Relaxed surfaces of CaCO3 (P-1)

Miller indices refer to the conventional cell with roughly a = 3.8 Å, b = 5.0 Å, c = 6.5 Å, alpha = 95.9°, beta = 106.1°, gamma = 90.3°. A slab's termination, or an adsorbate's site, needn't be the most stable one. Unless it was free, the lattice is the bulk crystal's, which may come from another functional.

A (001) slab (6 C, 6 Ca and 18 O atoms), relaxed in r2SCAN:
30
Lattice="3.838 0 0 -0.0324 5.0161 0 0 0 31.944" pbc="T T F"
O 0.082 4.556 7.699
O 0.121 1.797 7.779
C 0.546 0.652 8.169
Ca 2.059 3.198 8.239
O 1.506 0.612 9.042
O 2.512 3.016 10.473
Ca 1.906 0.785 11.329
C 3.438 3.243 11.339
O -0.029 4.435 11.586
O 0.084 2.229 11.977
O 2.02 0.857 13.737
O 2.117 3.675 14.162
Ca 0.212 2.306 14.378
C 2.47 4.876 14.405
O 3.404 0.111 15.286
O 0.712 2.304 16.658
C 1.613 2.555 17.539
Ca 0.066 0.108 17.566
O 1.966 3.756 17.782
O 2.095 1.557 18.207
O 0.194 0.186 19.967
O 0.274 2.996 20.358
Ca 2.21 1.63 20.615
C 0.645 4.188 20.605
O 1.571 4.414 21.471
O 2.61 1.803 22.902
Ca 2.024 4.233 23.705
C 3.57 1.763 23.775
O 0.156 0.618 24.165
O 0.163 2.875 24.245

A (001) slab (6 C, 6 Ca and 18 O atoms), relaxed in r2SCAN:
30
Lattice="3.838 0 0 -0.0324 5.0161 0 0 0 32.339" pbc="T T F"
O 0.525 3.472 7.5
C 1.429 3.791 8.322
O 1.828 0.006 8.484
Ca 3.748 1.388 8.488
O 1.955 2.852 9.072
O 0.022 1.497 10.833
O 0.122 4.318 11.254
Ca 2.052 2.956 11.445
C 0.511 0.5 11.501
O 1.415 0.754 12.374
O 2.553 2.955 13.735
C 3.452 3.209 14.615
Ca 1.908 0.763 14.656
O 3.806 4.41 14.858
O 0.098 2.214 15.287
O 2.021 0.852 17.052
O 2.119 3.671 17.481
Ca 0.211 2.302 17.683
C 2.472 4.872 17.724
O 3.404 0.11 18.604
O 0.704 2.311 19.965
C 1.608 2.565 20.838
Ca 0.067 0.109 20.894
O 1.964 3.763 21.085
O 2.097 1.568 21.506
O 0.164 0.213 23.267
Ca 2.209 1.677 23.851
O 0.291 3.059 23.855
C 0.657 4.291 24.017
O 1.562 4.609 24.839

A (-111) slab (8 C, 8 Ca and 24 O atoms), relaxed in r2SCAN:
40
Lattice="6.2964 0 0 0.6886 6.5371 0 0 0 25.0285" pbc="T T F"
O 1.04 1.847 7.591
O 3.519 4.446 7.589
O 5.25 1.021 7.71
C 6.144 1.932 7.968
Ca 5.732 5.289 8.203
C 2.927 5.306 8.327
Ca 3.191 2.146 8.386
O 5.703 2.964 8.653
O 1.71 5.171 8.705
O 3.61 6.309 8.797
O 3.543 3.241 10.485
O 5.858 5.386 10.511
O 1.689 2.035 10.566
C 2.37 3.061 10.949
Ca 2.062 6.223 10.884
Ca 5.812 3.1 11.058
C 5.428 6.393 11.207
O 5.543 0.844 11.349
O 1.801 3.93 11.713
O 4.275 6.384 11.747
O 5.692 3.864 13.281
O 1.87 6.319 13.315
O 3.736 2.867 13.679
C 4.539 3.856 13.822
Ca 3.467 0.611 13.971
C 0.613 0.651 14.08
Ca 1.609 4.025 14.145
O 5.735 0.471 14.543
O 1.293 1.676 14.462
O 4.109 4.862 14.517
O 6.358 3.939 16.231
O 1.961 5.078 16.323
O 3.576 0.747 16.376
Ca 6.088 1.565 16.642
C 0.744 4.942 16.701
Ca 4.235 4.959 16.825
C 3.135 1.779 17.06
O 4.029 2.69 17.319
O 1.942 1.864 17.438
O 6.449 5.802 17.439

A (11-1) slab (8 C, 8 Ca and 24 O atoms), relaxed in r2SCAN with the first 18 atoms held:
40
Lattice="6.3357 0 0 -1.7345 6.3403 0 0 0 26.2174" pbc="T T F"
O 0.173 1.732 11.099
Ca -1.261 5.756 11.138
O 5.074 3.374 11.441
C 1.736 5.85 11.445
C -0.177 2.759 11.787
O 2.821 5.235 11.792
O 3.12 0.536 12.133
Ca 2.82 2.852 12.094
O 0.558 3.187 12.737
O -1.344 5.989 13.48
O 4.164 2.299 14.085
Ca 2.73 6.324 14.123
C 1.126 0.077 14.43
O 2.729 3.941 14.426
C 3.814 3.326 14.772
O 0.476 5.802 14.777
O 0.776 1.104 15.118
Ca 0.476 3.419 15.079
O 3.348 4.786 7.494
O 2.572 1.096 8.178
Ca 1.218 5.162 8.307
C 4.107 5.235 8.389
O 1.075 2.751 8.458
O -1.095 4.655 8.686
C 2.177 2.15 8.775
Ca 5.196 2.267 9.139
O 3.765 6.264 9.115
O 2.923 2.66 9.713
O 0.979 5.392 10.531
O 4.571 3.784 15.686
O 4.361 0.175 16.504
Ca 2.089 0.568 17.078
O 1.785 2.912 17.103
C 5.108 0.685 17.442
O 0.309 4.521 17.531
O 6.209 0.085 17.76
C 1.443 3.94 17.828
Ca 4.332 4.014 17.91
O 4.712 1.74 18.04
O 2.202 4.39 18.724

A (10-1) slab (6 C, 6 Ca and 18 O atoms), relaxed in r2SCAN:
30
Lattice="5.0162 0 0 -0.6632 6.5397 0 0 0 24.7357" pbc="T T F"
O 4.328 4.196 7.628
O 1.481 3.706 7.74
C 0.506 4.544 7.82
O 0.812 5.771 8.174
Ca 1.37 1.504 8.354
O 3.74 0.965 8.784
Ca 2.89 5.033 9.139
C 3.869 1.933 9.639
O 2.817 2.595 9.976
O 0.006 2.231 10.081
O 1.444 4.943 11.116
O 4.279 5.48 11.056
C 0.473 5.774 11.336
O 1.433 0.35 11.897
Ca 1.407 2.683 11.886
O 3.534 1.988 12.839
Ca 2.897 6.195 12.849
C 3.83 3.104 13.399
O 2.86 3.935 13.619
O 0.025 3.398 13.68
O 4.961 0.107 14.655
O 1.486 6.283 14.76
C 1.098 0.406 15.097
Ca 1.413 3.845 15.597
O 1.227 1.374 15.951
Ca 3.597 0.834 16.382
O 3.491 3.107 16.561
C 3.798 4.334 16.915
O 2.823 5.172 16.996
O -0.025 4.682 17.108
